Relaxed point defects in Sr5W3O14 (Cc)

Each is one defect in a periodic cell, named by the atoms that it adds and removes. Nearby atoms may have rearranged, and its site needn't be the most stable one. Unless it was free, the lattice is the bulk crystal's, which may come from another functional.

O in place of one Sr atom (O57Sr19W12, charge -2), loosely relaxed in r2SCAN:
88
Lattice="0 -10.7264 0 10.821 0 0.0109 -0.0101 0 10.8765" pbc="T T T"
Sr 5.418 -5.353 0.03
Sr 8.067 -2.861 0.187
Sr 2.583 -8.257 0.273
Sr 2.608 -2.801 0.409
Sr 5.407 -10.712 0.523
Sr 8.151 -8.241 0.487
Sr 0.026 -5.51 0.749
O 5.585 -7.538 1.206
O 0.123 -2.175 1.171
O 1.772 -10.218 1.562
O 9.182 -10.236 1.682
O 3.898 -4.473 1.689
O 6.924 -4.442 1.666
O 2.073 -6.48 1.788
O 8.815 -6.365 1.762
O 7.114 -1.315 1.763
O 3.761 -1.226 1.783
O 6.779 -9.412 2.43
O 4.094 -9.348 2.443
O 9.417 -3.909 2.447
O 1.367 -3.984 2.485
W 7.907 -0.079 2.877
W 5.255 -8.035 2.985
W 7.944 -5.343 3.029
W 2.674 -5.221 2.989
Sr 5.373 -2.732 2.985
W 10.652 -2.672 2.983
W 2.715 -0.157 3.016
O 4.071 -6.755 3.519
O 6.742 -6.69 3.527
O 1.371 -1.38 3.501
O 9.431 -1.417 3.503
O 9.724 -8.674 4.062
O 2.182 -9.618 4.229
O 3.704 -4.139 4.226
O 7.093 -4.04 4.193
O 3.913 -0.958 4.315
O 7.02 -0.85 4.348
O 8.73 -9.743 4.37
O 1.76 -5.915 4.444
O 9.075 -5.735 4.426
O 5.571 -8.602 4.729
O 0.076 -3.232 4.742
Sr 0.041 -10.497 5.236
Sr 5.417 -5.344 5.456
Sr 8.042 -7.796 5.556
Sr 2.518 -2.549 5.6
Sr 2.61 -7.841 5.773
Sr 8.142 -2.564 5.77
Sr -0.001 -5.417 5.995
Sr 5.401 -0.023 5.966
O 0.257 -8.545 6.744
O 5.611 -3.24 6.727
O 1.709 -0.571 6.971
O 9.241 -0.595 7.015
O 7.081 -6.057 7.121
O 3.801 -6.043 7.125
O 3.686 -9.481 7.248
O 7.231 -9.477 7.251
O 9.095 -4.179 7.332
O 1.801 -4.143 7.317
O 9.483 -6.757 7.945
O 4.072 -1.378 7.906
O 6.804 -1.36 7.906
O 1.369 -6.705 8.024
W 2.635 -10.603 8.422
W 5.251 -2.668 8.447
W 8.061 -0.073 8.356
W 10.669 -8.044 8.481
W 2.632 -5.441 8.475
W 8.055 -5.288 8.526
Sr 5.491 -8.176 8.572
Sr 0.038 -2.924 8.653
O 9.478 -9.344 8.942
O 1.397 -9.353 9.001
O 6.81 -4.01 9.017
O 4.045 -3.948 8.988
O 1.879 -1.211 9.548
O 9.055 -1.19 9.575
O 7.328 -6.598 9.681
O 3.607 -6.547 9.68
O 3.87 -9.935 9.755
O 7.087 -9.949 9.8
O 9.306 -4.661 9.857
O 1.609 -4.618 9.878
O 5.596 -2.137 10.193
O 0.112 -7.591 10.281
Sr 0.01 -10.714 10.848

O in place of one Sr atom (O57Sr19W12, charge -4), loosely relaxed in r2SCAN:
88
Lattice="0 -10.7264 0 10.821 0 0.0109 -0.0101 0 10.8765" pbc="T T T"
Sr 0.038 -10.7 0.016
Sr 2.743 -8.277 0.204
Sr 8.025 -2.839 0.166
Sr 2.753 -2.732 0.278
Sr 8.189 -8.235 0.506
Sr 0.07 -5.369 0.601
Sr 5.466 -0.009 0.595
O 5.628 -7.658 1.07
O 0.164 -2.1 1.209
O 7.163 -4.69 1.49
O 2.157 -6.404 1.599
O 4.028 -4.361 1.609
O 1.659 -9.988 1.671
O 7.196 -1.321 1.785
O 3.648 -1.109 1.797
O 9.277 -10.145 1.874
O 9.219 -6.545 2.035
O 1.474 -3.898 2.346
O 6.747 -9.489 2.443
O 9.476 -3.909 2.39
O 4.058 -9.281 2.471
W 5.318 -8.033 2.924
Sr 0.574 -7.916 2.933
W 2.769 -5.136 2.863
W 8.052 -5.386 3
W 10.699 -2.667 2.982
Sr 5.341 -2.608 3.005
W 7.95 -0.065 3.036
W 2.653 -0.067 3.089
O 4.269 -6.589 3.265
O 6.944 -6.83 3.395
O 9.438 -1.488 3.607
O 1.335 -1.307 3.554
O 6.9 -4.167 4.008
O 1.778 -5.975 4.141
O 2.082 -9.495 4.22
O 3.666 -4.091 4.195
O 6.874 -1.114 4.3
O 3.855 -0.837 4.363
O 8.483 -9.886 4.505
O 9.014 -5.412 4.555
O 5.611 -8.517 4.675
O 0.222 -3.355 4.652
O 10.357 -7.893 4.929
Sr 10.796 -10.304 5.364
Sr 5.321 -5.503 5.391
Sr 8.151 -7.769 5.576
Sr 8.157 -2.806 5.599
Sr 2.499 -2.521 5.648
Sr 5.494 -10.659 5.915
Sr 0.18 -5.763 5.924
O 5.617 -3.311 6.717
O 1.658 -0.569 7.012
O 7.064 -6.038 7.102
O 3.716 -5.904 7.103
O 9.246 -0.649 7.068
O 0.147 -8.834 7.157
O 3.744 -9.563 7.314
O 7.299 -9.455 7.295
O 9.139 -4.256 7.302
O 1.741 -4.169 7.286
O 4.042 -1.435 7.863
O 6.783 -1.341 7.945
O 9.48 -6.802 8.046
O 1.288 -6.703 8.269
W 2.642 -10.568 8.415
W 5.261 -2.678 8.413
W 8.083 -0.076 8.4
W 2.617 -5.433 8.463
W 8.082 -5.3 8.489
Sr 5.516 -8.266 8.617
Sr 0.036 -2.882 8.568
W 10.666 -8.057 8.7
O 4.054 -3.956 8.979
O 6.824 -4.021 8.999
O 9.411 -9.351 9.205
O 1.473 -9.318 9.171
O 1.848 -1.203 9.541
O 3.652 -6.546 9.636
O 9.062 -1.201 9.615
O 7.361 -6.612 9.673
O 3.908 -10.033 9.808
O 7.037 -9.981 9.825
O 9.303 -4.602 9.839
O 1.633 -4.482 9.861
O 5.547 -2.169 10.201
O 0.044 -7.724 10.601
Sr 5.441 -5.386 10.842

O in place of one Sr atom (O57Sr19W12, charge +1, atomic moments summing to 0.9 μB), loosely relaxed in r2SCAN:
88
Lattice="0 -10.7264 0 10.821 0 0.0109 -0.0101 0 10.8765" pbc="T T T"
Sr 5.338 -5.412 0.023
Sr 2.53 -8.216 0.222
Sr 7.982 -2.901 0.233
Sr 2.548 -2.914 0.276
Sr 8.091 -8.181 0.386
Sr 5.372 -10.713 0.546
Sr 10.778 -5.525 0.729
O 5.502 -7.598 1.23
O 0.124 -2.182 1.199
O 1.766 -10.183 1.563
O 9.262 -10.027 1.715
O 3.783 -4.558 1.654
O 6.877 -4.541 1.663
O 1.962 -6.518 1.817
O 8.801 -6.409 1.808
O 3.693 -1.374 1.8
O 7.064 -1.335 2.122
O 6.801 -9.399 2.434
O 4.044 -9.421 2.511
O 1.271 -4.033 2.541
O 9.341 -3.902 2.508
W 8.036 -10.702 2.837
Sr 5.3 -3.029 2.837
W 2.739 -0.274 2.885
W 5.198 -8.056 3.013
W 2.584 -5.282 3.015
W 10.624 -2.715 2.98
W 7.904 -5.405 3.062
O 9.461 -1.327 3.425
O 0.857 -8.54 3.466
O 4.019 -6.787 3.524
O 6.687 -6.727 3.539
O 1.423 -1.411 3.486
O 10.446 -8.717 3.81
O 1.741 -9.501 4.155
O 3.638 -4.151 4.205
O 7.068 -4.052 4.195
O 3.815 -0.61 4.39
O 1.729 -5.997 4.482
O 9.027 -5.87 4.451
O 7.984 -10.392 4.632
O 5.569 -8.624 4.752
O 0.023 -3.108 4.794
Sr 10.676 -0.073 5.438
Sr 5.348 -5.381 5.476
Sr 8.073 -7.931 5.585
Sr 2.618 -2.519 5.67
Sr 2.479 -7.916 5.922
Sr 7.99 -2.64 5.895
Sr 10.778 -5.365 5.989
Sr 5.454 -10.698 6.066
O 0.016 -8.603 6.661
O 5.512 -3.191 6.695
O 1.717 -0.538 6.918
O 7.019 -6.169 7.095
O 3.76 -6.142 7.132
O 9.226 -0.844 7.173
O 3.737 -9.512 7.274
O 1.79 -4.152 7.282
O 9.001 -4.225 7.306
O 7.276 -9.517 7.364
O 1.284 -6.739 7.926
O 4.026 -1.39 7.943
O 9.393 -6.793 7.982
O 6.741 -1.379 7.973
W 2.622 -10.618 8.428
Sr 5.394 -7.968 8.427
W 2.546 -5.465 8.434
W 10.599 -8.072 8.456
W 7.974 -5.329 8.511
W 5.191 -2.697 8.47
W 8.032 -0.133 8.474
Sr 10.732 -2.867 8.59
O 1.38 -9.324 8.9
O 9.465 -9.414 8.969
O 3.965 -3.974 8.963
O 6.719 -4.038 8.958
O 1.793 -1.223 9.502
O 7.191 -6.61 9.66
O 3.53 -6.547 9.659
O 9.031 -1.249 9.703
O 3.785 -9.993 9.806
O 1.504 -4.689 9.825
O 7.123 -10.096 9.944
O 9.178 -4.699 9.851
O 0.056 -7.61 10.246
O 5.504 -2.196 10.249
Sr 0.01 -0.002 10.819

O in place of one Sr atom (O57Sr19W12, charge -1, atomic moments summing to 0.8 μB), loosely relaxed in r2SCAN:
88
Lattice="0 -10.7264 0 10.821 0 0.0109 -0.0101 0 10.8765" pbc="T T T"
Sr 5.411 -5.383 0.044
Sr 8.054 -2.871 0.14
Sr 2.538 -8.248 0.259
Sr 2.602 -2.822 0.405
Sr 5.377 -10.691 0.516
Sr 8.149 -8.226 0.457
Sr 0.008 -5.498 0.746
O 5.635 -7.566 1.237
O 0.119 -2.171 1.184
O 1.794 -10.22 1.56
O 9.191 -10.231 1.634
O 3.869 -4.506 1.679
O 6.949 -4.465 1.658
O 2.031 -6.496 1.798
O 8.846 -6.394 1.823
O 7.098 -1.347 1.76
O 3.763 -1.245 1.778
O 4.121 -9.365 2.484
O 6.824 -9.439 2.483
O 1.34 -3.991 2.505
O 9.398 -3.872 2.501
W 7.93 -0.145 2.809
W 5.268 -8.039 3.014
W 2.651 -5.243 2.99
Sr 5.331 -2.782 2.962
W 10.667 -2.663 2.993
W 2.73 -0.163 3.014
W 7.939 -5.342 3.052
O 4.069 -6.762 3.507
O 1.408 -1.405 3.505
O 9.489 -1.316 3.508
O 6.751 -6.693 3.559
O 9.825 -8.547 3.879
O 2.132 -9.648 4.234
O 8.887 -9.467 4.228
O 3.682 -4.157 4.22
O 7.069 -4.03 4.192
O 3.949 -0.948 4.31
O 1.742 -5.948 4.439
O 7.156 -0.725 4.395
O 9.066 -5.73 4.463
O 5.591 -8.58 4.765
O 0.075 -3.171 4.774
Sr 0.098 -10.644 5.314
Sr 5.389 -5.356 5.458
Sr 2.592 -2.562 5.63
Sr 8.073 -7.729 5.696
Sr 2.578 -7.861 5.772
Sr 8.103 -2.583 5.805
Sr 0.017 -5.374 6
Sr 5.417 -0.012 5.976
O 0.172 -8.558 6.68
O 5.58 -3.239 6.729
O 1.688 -0.633 6.994
O 9.207 -0.582 6.979
O 3.801 -6.087 7.137
O 7.041 -6.036 7.132
O 3.664 -9.508 7.237
O 7.227 -9.459 7.26
O 1.827 -4.155 7.314
O 9.089 -4.176 7.342
O 9.458 -6.758 7.916
O 4.061 -1.382 7.917
O 6.794 -1.361 7.909
O 1.356 -6.725 7.99
W 2.633 -10.613 8.427
W 8.049 -0.072 8.362
W 10.652 -8.043 8.451
W 2.626 -5.462 8.474
W 8.049 -5.282 8.532
W 5.237 -2.675 8.458
Sr 5.451 -8.147 8.551
Sr 0.061 -2.913 8.634
O 9.468 -9.345 8.925
O 1.374 -9.356 8.954
O 4.04 -3.965 8.995
O 6.803 -4.005 9.026
O 9.073 -1.196 9.545
O 1.878 -1.21 9.564
O 3.599 -6.564 9.685
O 7.322 -6.598 9.675
O 7.086 -9.971 9.808
O 3.838 -9.924 9.758
O 9.291 -4.667 9.864
O 1.6 -4.646 9.871
O 0.084 -7.582 10.249
O 5.582 -2.134 10.2
Sr 0.023 -10.72 10.835

O in place of one Sr atom (O57Sr19W12, charge -3, atomic moments summing to 0.9 μB), loosely relaxed in r2SCAN:
88
Lattice="0 -10.7264 0 10.821 0 0.0109 -0.0101 0 10.8765" pbc="T T T"
Sr 0.033 -10.699 0.004
Sr 2.715 -8.267 0.162
Sr 8.037 -2.846 0.185
Sr 2.756 -2.743 0.279
Sr 8.157 -8.212 0.496
Sr 0.065 -5.37 0.594
Sr 5.457 -0.001 0.579
O 5.613 -7.66 1.087
O 0.127 -2.115 1.207
O 7.24 -4.788 1.461
O 2.131 -6.442 1.643
O 4.028 -4.376 1.622
O 1.635 -9.932 1.69
O 9.23 -10.17 1.78
O 7.178 -1.332 1.8
O 3.635 -1.1 1.796
O 9.29 -6.622 2.062
O 6.733 -9.486 2.447
O 9.506 -3.959 2.435
O 1.479 -3.897 2.358
O 4.037 -9.28 2.508
W 5.304 -8.035 2.935
W 2.768 -5.137 2.879
Sr 0.616 -7.913 3.003
W 8.089 -5.444 3.006
W 10.692 -2.674 2.986
Sr 5.359 -2.594 3.045
W 7.955 -0.046 3.013
W 2.643 -0.062 3.086
O 4.262 -6.59 3.288
O 6.947 -6.852 3.389
O 1.33 -1.309 3.533
O 9.434 -1.483 3.59
O 7.003 -4.176 4
O 1.752 -5.956 4.164
O 3.676 -4.097 4.197
O 2.029 -9.524 4.251
O 6.905 -1.029 4.328
O 8.633 -9.794 4.395
O 3.846 -0.827 4.355
O 9.074 -5.595 4.554
O 5.625 -8.505 4.694
O 0.222 -3.308 4.689
O 10.463 -7.861 5.175
Sr 10.802 -10.492 5.391
Sr 5.333 -5.484 5.389
Sr 8.098 -7.798 5.634
Sr 8.119 -2.738 5.654
Sr 2.551 -2.526 5.665
Sr 5.448 -10.656 5.927
Sr 0.186 -5.571 5.999
O 5.608 -3.292 6.708
O 0.148 -8.791 7.018
O 1.627 -0.632 7.031
O 7.058 -6.03 7.09
O 3.719 -5.89 7.093
O 9.213 -0.698 7.059
O 3.702 -9.564 7.296
O 7.278 -9.47 7.273
O 9.132 -4.23 7.296
O 1.761 -4.127 7.31
O 4.026 -1.439 7.865
O 9.473 -6.795 8.009
O 6.759 -1.334 7.951
O 1.288 -6.689 8.207
W 2.628 -10.581 8.406
W 5.251 -2.675 8.417
W 8.064 -0.08 8.405
W 2.624 -5.433 8.462
W 8.073 -5.285 8.489
Sr 5.484 -8.247 8.601
W 10.661 -8.047 8.625
Sr 0.048 -2.835 8.582
O 4.064 -3.967 8.979
O 6.824 -4.005 8.996
O 9.434 -9.361 9.111
O 1.442 -9.32 9.097
O 3.658 -6.554 9.624
O 7.35 -6.606 9.649
O 1.84 -1.191 9.57
O 9.042 -1.193 9.617
O 3.884 -10.027 9.795
O 7.043 -9.964 9.815
O 9.297 -4.613 9.828
O 1.647 -4.505 9.872
O 5.534 -2.165 10.204
O 0.054 -7.693 10.497
Sr 5.44 -5.393 10.852

O in place of one Sr atom (O57Sr19W12, charge +3, atomic moments summing to 2.5 μB), loosely relaxed in r2SCAN:
88
Lattice="0 -10.7264 0 10.821 0 0.0109 -0.0101 0 10.8765" pbc="T T T"
Sr 5.43 -5.336 0.032
Sr 2.575 -8.194 0.204
Sr 8.12 -8.145 0.431
Sr 8.288 -2.867 0.386
Sr 2.26 -2.883 0.47
Sr 5.42 -0.051 0.552
O 5.538 -7.607 1.171
O 1.958 -10.429 1.381
O 10.809 -2.059 1.392
O 3.75 -4.515 1.615
O 6.99 -4.538 1.673
O 3.562 -1.243 1.733
O 9.39 -9.923 1.803
O 1.927 -6.504 1.813
O 8.946 -6.382 1.816
O 7.288 -1.23 1.935
O 4.086 -9.41 2.495
O 6.828 -9.381 2.513
O 1.337 -3.901 2.687
O 9.369 -3.885 2.722
Sr 5.355 -2.921 2.8
W 8.025 -10.685 3.031
W 5.226 -8.05 2.963
Sr 10.8 -7.457 2.993
W 2.601 -5.238 2.962
W 7.988 -5.408 3.05
W 10.626 -2.679 3.139
W 2.694 -0.132 3.117
O 4.023 -6.766 3.439
O 6.735 -6.729 3.486
O 1.404 -1.331 3.617
O 9.464 -1.307 3.645
O 1.824 -9.444 3.921
O 9.256 -9.331 3.892
O 3.687 -4.197 4.185
O 7.125 -4.103 4.205
O 3.947 -0.835 4.273
O 1.633 -6.046 4.402
O 9.152 -6.044 4.429
O 7.276 -0.384 4.615
O 5.474 -8.587 4.751
O 0.051 -3.089 4.984
Sr 5.402 -5.393 5.316
Sr 0.002 -10.624 5.382
Sr 7.896 -8.045 5.47
Sr 2.595 -2.605 5.612
Sr 2.658 -7.982 5.686
Sr 8.077 -2.577 5.802
Sr 10.807 -5.403 6.121
Sr 5.378 -0.071 6.08
O 0.179 -8.424 6.638
O 5.555 -3.335 6.792
O 3.906 -6.253 7.035
O 7.003 -6.188 6.99
O 1.702 -0.723 6.986
O 9.217 -0.717 7.067
O 3.662 -9.567 7.234
O 7.188 -9.551 7.282
O 1.927 -4.17 7.408
O 9.028 -4.211 7.423
O 4.068 -1.45 8.014
O 6.764 -1.422 7.981
O 1.415 -6.693 8.074
O 9.507 -6.686 8.101
Sr 0.017 -2.406 8.175
W 2.831 -5.558 8.269
W 7.929 -5.455 8.319
W 2.647 -10.668 8.448
W 8.012 -0.127 8.413
W 10.67 -8.086 8.485
W 5.248 -2.74 8.523
Sr 5.469 -8.313 8.623
O 1.39 -9.384 8.831
O 9.447 -9.376 8.783
O 6.846 -4.13 9.006
O 3.982 -4.04 9.032
O 7.296 -6.628 9.621
O 1.792 -1.212 9.575
O 9.049 -1.183 9.631
O 3.558 -6.475 9.708
O 3.841 -9.983 9.769
O 0.924 -4.425 9.797
O 7.102 -9.987 9.851
O 9.517 -4.591 9.989
O 0.11 -7.871 10.297
O 10.709 -5.19 10.278
O 5.627 -2.295 10.281
Sr 10.795 -10.668 10.829

O in place of one W atom (O57Sr20W11, charge +2, atomic moments summing to 1.7 μB), loosely relaxed in r2SCAN:
88
Lattice="0 -10.7264 0 10.821 0 0.0109 -0.0101 0 10.8765" pbc="T T T"
Sr 10.739 -10.661 0.042
Sr 8.007 -2.811 0.216
Sr 2.758 -2.839 0.283
Sr 2.902 -8.122 0.433
Sr 5.433 -0.015 0.444
Sr 7.917 -8.151 0.54
Sr 0.064 -5.371 0.619
O 5.453 -7.571 1.221
O 0.155 -2.223 1.156
O 7.199 -4.802 1.542
O 9.084 -10.082 1.609
O 1.637 -9.935 1.678
O 3.839 -4.59 1.663
O 7.095 -1.218 1.814
O 3.629 -1.117 1.774
O 9.192 -6.621 1.854
O 1.877 -6.54 1.853
O 9.517 -4.04 2.513
O 6.714 -9.374 2.589
O 4.032 -9.323 2.587
O 1.389 -3.985 2.566
W 7.974 -10.689 2.984
W 5.256 -8.04 3.047
W 8.106 -5.502 3.011
W 2.67 -5.24 3.008
W 10.661 -2.692 2.961
W 2.619 -0.08 3.032
Sr 0.118 -7.964 3.095
Sr 5.381 -2.515 3.132
O 1.344 -1.358 3.445
O 9.396 -1.429 3.386
O 6.835 -6.808 3.473
O 4.107 -6.685 3.477
O 7.303 -4.199 4.112
O 9.017 -9.604 4.159
O 3.649 -4.16 4.232
O 1.875 -9.569 4.278
O 9.28 -6.174 4.374
O 1.715 -6.147 4.403
O 3.816 -0.776 4.372
O 6.995 -0.794 4.399
O 0.082 -3.088 4.785
O 5.403 -8.478 4.899
Sr 10.738 -0.125 5.298
Sr 5.468 -5.375 5.4
Sr 7.987 -7.932 5.567
Sr 2.578 -2.564 5.645
Sr 2.75 -7.888 5.808
Sr 8.048 -2.587 5.806
Sr 0.024 -5.319 5.95
Sr 5.407 -10.718 6.072
O 0.2 -8.638 6.522
O 5.675 -3.253 6.643
O 9.125 -0.686 6.983
O 3.89 -6.131 7.1
O 7.115 -6.086 7.102
O 7.228 -9.483 7.272
O 1.845 -4.225 7.252
O 9.077 -4.206 7.281
O 1.192 -1.086 7.294
O 3.97 -1.519 7.694
O 3.772 -9.4 7.931
O 1.418 -6.807 7.909
O 9.534 -6.772 7.962
O 6.695 -1.31 7.986
W 10.717 -8.091 8.228
Sr 5.702 -7.775 8.347
W 5.174 -2.643 8.339
W 2.683 -5.476 8.416
O 1.647 -0.416 8.367
W 8.035 -0.092 8.392
W 8.043 -5.224 8.517
Sr 10.756 -3.02 8.623
O 9.598 -9.415 8.743
O 4.063 -4.031 8.863
O 6.813 -3.969 9.001
O 4.022 -9.495 9.238
O 1.636 -1.193 9.487
O 9.039 -1.217 9.564
O 1.125 -8.737 9.673
O 3.645 -6.533 9.657
O 7.331 -6.543 9.677
O 7.175 -9.938 9.841
O 1.652 -4.648 9.803
O 9.288 -4.632 9.834
O 5.352 -2.163 10.176
O 0.194 -7.761 10.336
Sr 5.416 -5.31 10.869

O in place of one W atom (O57Sr20W11, charge +4, atomic moments summing to 1.7 μB), loosely relaxed in r2SCAN:
88
Lattice="0 -10.7264 0 10.821 0 0.0109 -0.0101 0 10.8765" pbc="T T T"
Sr 0.047 -10.718 0.109
Sr 2.405 -7.921 0.147
Sr 8.111 -8.209 0.301
O 5.179 -7.928 0.33
Sr 8.147 -2.778 0.263
Sr 5.39 -10.651 0.487
Sr 2.705 -2.889 0.504
Sr 10.72 -5.341 0.574
O 0.165 -2.236 1.153
O 2.076 -9.942 1.495
O 3.792 -5.183 1.644
O 9.331 -9.905 1.669
O 8.925 -6.495 1.735
O 7.003 -4.488 1.658
O 7.24 -1.117 1.685
O 3.753 -1.181 1.888
O 1.571 -6.606 1.996
O 6.801 -9.273 2.216
O 1.423 -3.952 2.485
O 9.474 -3.988 2.463
W 7.923 -10.497 2.839
Sr 10.631 -7.996 3.023
W 7.917 -5.478 3.022
W 2.542 -5.289 2.98
W 10.576 -2.667 2.957
Sr 5.639 -2.544 3.039
W 2.611 -0.121 3.059
O 4.503 -9.236 3.159
O 4.205 -8.033 3.181
O 9.402 -1.387 3.418
O 1.326 -1.336 3.402
O 6.695 -6.639 3.552
O 3.712 -4.194 4.042
O 1.824 -9.513 4.118
O 8.921 -9.514 4.159
O 7.303 -4.119 4.214
O 6.942 -0.654 4.241
O 9.248 -6.158 4.262
O 3.762 -0.718 4.423
O 1.98 -6.151 4.549
O 0.135 -3.139 4.734
O 4.523 -7.451 4.805
Sr 10.657 -10.703 5.3
Sr 7.895 -7.839 5.448
O 5.209 -8.376 5.474
Sr 5.454 -5.214 5.463
Sr 2.571 -2.596 5.463
Sr 8.065 -2.428 5.666
Sr 10.765 -5.359 5.883
Sr 5.431 -0.109 6.039
Sr 2.485 -8.097 6.066
O 5.453 -3.016 6.595
O 0.109 -8.575 6.65
O 1.653 -0.606 6.876
O 7.367 -9.58 7.094
O 7.091 -6.05 7.068
O 9.011 -4.123 7.113
O 9.258 -0.796 7.108
O 1.699 -4.025 7.38
O 3.928 -6.218 7.509
O 3.874 -9.51 7.857
O 1.371 -6.695 7.909
O 9.484 -6.664 7.885
O 3.926 -1.394 7.953
O 6.712 -1.319 8.003
Sr 5.924 -7.943 8.257
W 2.559 -5.327 8.305
Sr 10.5 -2.584 8.345
W 10.571 -8.003 8.396
W 8.075 -5.158 8.403
W 5.23 -2.647 8.424
W 2.399 -0.183 8.443
W 8.023 -0.056 8.397
O 1.325 -9.504 8.909
O 9.391 -9.272 8.901
O 4.016 -3.982 8.86
O 6.772 -3.903 8.868
O 3.902 -9.866 9.317
O 9.356 -4.437 9.649
O 1.74 -1.403 9.592
O 6.989 -9.877 9.676
O 7.413 -6.402 9.651
O 9.024 -1.06 9.667
O 2.185 -5.327 10.075
O 0.094 -7.542 10.167
O 4.568 -7.286 10.193
O 5.381 -2.2 10.233
Sr 5.548 -5.154 10.83

O in place of one W atom (O57Sr20W11, charge -2), loosely relaxed in r2SCAN:
88
Lattice="0 -10.7264 0 10.821 0 0.0109 -0.0101 0 10.8765" pbc="T T T"
Sr 5.48 -5.335 0.021
Sr 7.905 -2.753 0.106
Sr 2.781 -8.214 0.157
Sr 2.836 -2.825 0.171
Sr 5.347 -10.675 0.355
Sr 8.132 -8.178 0.412
Sr 10.79 -5.304 0.638
O 5.556 -7.584 1.157
O 0.139 -2.175 1.249
O 7.269 -4.792 1.529
O 9.14 -10.222 1.605
O 1.559 -9.876 1.71
O 3.865 -4.534 1.653
O 1.896 -6.521 1.762
O 7.064 -1.233 1.825
O 3.546 -1.101 1.773
O 9.194 -6.65 1.967
O 3.998 -9.302 2.44
O 6.735 -9.376 2.512
O 1.388 -3.979 2.559
O 9.507 -4.022 2.576
W 7.967 -10.678 2.977
W 5.242 -8.055 2.969
W 2.67 -5.24 2.971
W 10.639 -2.679 3.025
W 2.593 -0.035 3.04
Sr 0.263 -7.91 3.126
W 8.074 -5.522 3.055
Sr 5.356 -2.47 3.147
O 4.15 -6.651 3.335
O 6.834 -6.82 3.496
O 9.378 -1.441 3.534
O 1.319 -1.289 3.518
O 8.965 -9.557 4.15
O 7.199 -4.194 4.094
O 3.632 -4.158 4.217
O 1.921 -9.508 4.319
O 3.826 -0.703 4.348
O 1.753 -6.174 4.363
O 6.951 -0.776 4.39
O 9.258 -6.057 4.451
O 5.369 -8.527 4.777
O 0.148 -3.16 4.801
Sr 10.747 -10.721 5.425
Sr 5.396 -5.479 5.371
Sr 2.58 -2.496 5.666
Sr 8.025 -2.582 5.756
Sr 8.307 -7.897 5.871
Sr 0.082 -5.405 6.043
Sr 5.389 -10.636 6.168
Sr 2.544 -8.16 6.315
O 0.035 -8.476 6.627
O 5.741 -3.389 6.639
O 9.03 -0.62 6.911
O 3.815 -6.186 7.108
O 7.041 -6.078 7.089
O 1.911 -4.184 7.232
O 9.054 -4.172 7.217
O 1.102 -1.221 7.171
O 7.191 -9.43 7.402
O 4.09 -1.615 7.575
O 3.988 -9.37 7.874
O 9.469 -6.679 7.923
O 1.331 -6.663 8.009
O 6.719 -1.339 7.978
W 5.267 -2.719 8.313
O 1.801 -0.625 8.307
Sr 5.583 -7.688 8.406
W 2.653 -5.422 8.439
W 8.048 -0.089 8.413
W 8.135 -5.308 8.462
Sr 10.773 -2.975 8.539
W 10.733 -8.098 8.581
O 9.517 -9.444 8.87
O 4.068 -4.019 8.89
O 6.824 -4.009 8.976
O 1.351 -8.981 9.156
O 4.249 -9.524 9.339
O 1.572 -1.43 9.517
O 9.108 -1.29 9.48
O 3.647 -6.461 9.69
O 7.35 -6.537 9.686
O 1.622 -4.617 9.822
O 9.264 -4.54 9.807
O 7.253 -10.122 9.967
O 5.371 -2.177 10.175
O 10.468 -7.397 10.288
Sr 0.011 -0.015 10.769

O in place of one W atom (O57Sr20W11, charge -4), loosely relaxed in r2SCAN:
88
Lattice="0 -10.7264 0 10.821 0 0.0109 -0.0101 0 10.8765" pbc="T T T"
Sr 2.682 -8.278 0.199
Sr 8.16 -2.856 0.3
Sr 7.941 -8.236 0.491
O 5.35 -8.009 0.513
Sr 2.499 -2.786 0.516
Sr 0.065 -5.371 0.612
Sr 5.525 -0.035 0.593
O 0.067 -2.141 1.233
O 1.624 -10.096 1.566
O 9.271 -10.022 1.643
O 7.008 -4.664 1.605
O 3.833 -4.598 1.639
O 4.634 -8.022 1.815
O 1.867 -6.555 1.808
O 9.061 -6.545 1.815
O 7.284 -1.311 1.946
O 3.711 -1.186 1.9
O 4.131 -9.396 1.997
O 6.854 -9.431 2.461
O 9.446 -3.974 2.516
O 1.37 -3.943 2.559
Sr 5.446 -2.893 2.845
W 8.061 -10.613 2.997
W 7.977 -5.52 3.046
W 10.712 -2.769 3.026
W 2.643 -0.023 3
Sr 0.008 -7.846 3.133
W 2.793 -5.439 3.076
O 6.786 -6.744 3.488
O 1.442 -1.311 3.538
O 9.552 -1.391 3.554
O 3.943 -6.629 3.696
O 1.857 -9.373 4.06
O 9.118 -9.455 4.177
O 7.223 -4.157 4.169
O 3.667 -4.081 4.182
O 1.511 -6.053 4.364
O 9.216 -6.107 4.386
O 3.808 -0.485 4.424
O 7.152 -0.594 4.523
O 0.117 -3.164 4.856
Sr 0.014 -10.694 5.378
Sr 5.427 -5.512 5.372
Sr 7.816 -7.91 5.539
Sr 2.919 -7.85 5.65
Sr 2.643 -2.478 5.595
Sr 8.047 -2.532 5.762
O 5.411 -8.092 5.887
Sr 5.431 -10.504 6.037
Sr 10.792 -5.382 6.069
O 0.187 -8.544 6.683
O 5.603 -3.299 6.738
O 7.109 -6.013 7.101
O 3.798 -5.922 7.123
O 1.558 -0.835 7.086
O 9.305 -0.823 7.083
O 1.803 -4.097 7.24
O 3.446 -9.592 7.269
O 7.422 -9.531 7.326
O 9.051 -4.149 7.321
O 4.029 -1.442 7.86
O 6.773 -1.367 7.91
O 9.447 -6.775 7.985
O 1.32 -6.67 7.958
Sr 5.436 -7.81 8.233
Sr 0.06 -2.596 8.338
W 2.563 -5.389 8.427
W 5.235 -2.692 8.447
W 8.088 -0.157 8.412
W 2.57 -10.699 8.481
W 10.656 -8.061 8.457
W 8.05 -5.258 8.53
O 9.53 -9.413 8.934
O 1.371 -9.381 9.012
O 4.041 -3.962 9
O 6.793 -4.007 9.039
O 3.524 -6.52 9.614
O 1.741 -1.285 9.633
O 9.105 -1.296 9.606
O 7.254 -6.59 9.654
O 3.799 -10.249 9.786
O 1.607 -4.522 9.819
O 7.216 -10.134 9.88
O 9.267 -4.669 9.858
O 0.123 -7.542 10.227
O 5.576 -2.182 10.218
Sr 10.774 -10.721 10.856
Sr 5.347 -5.42 10.863
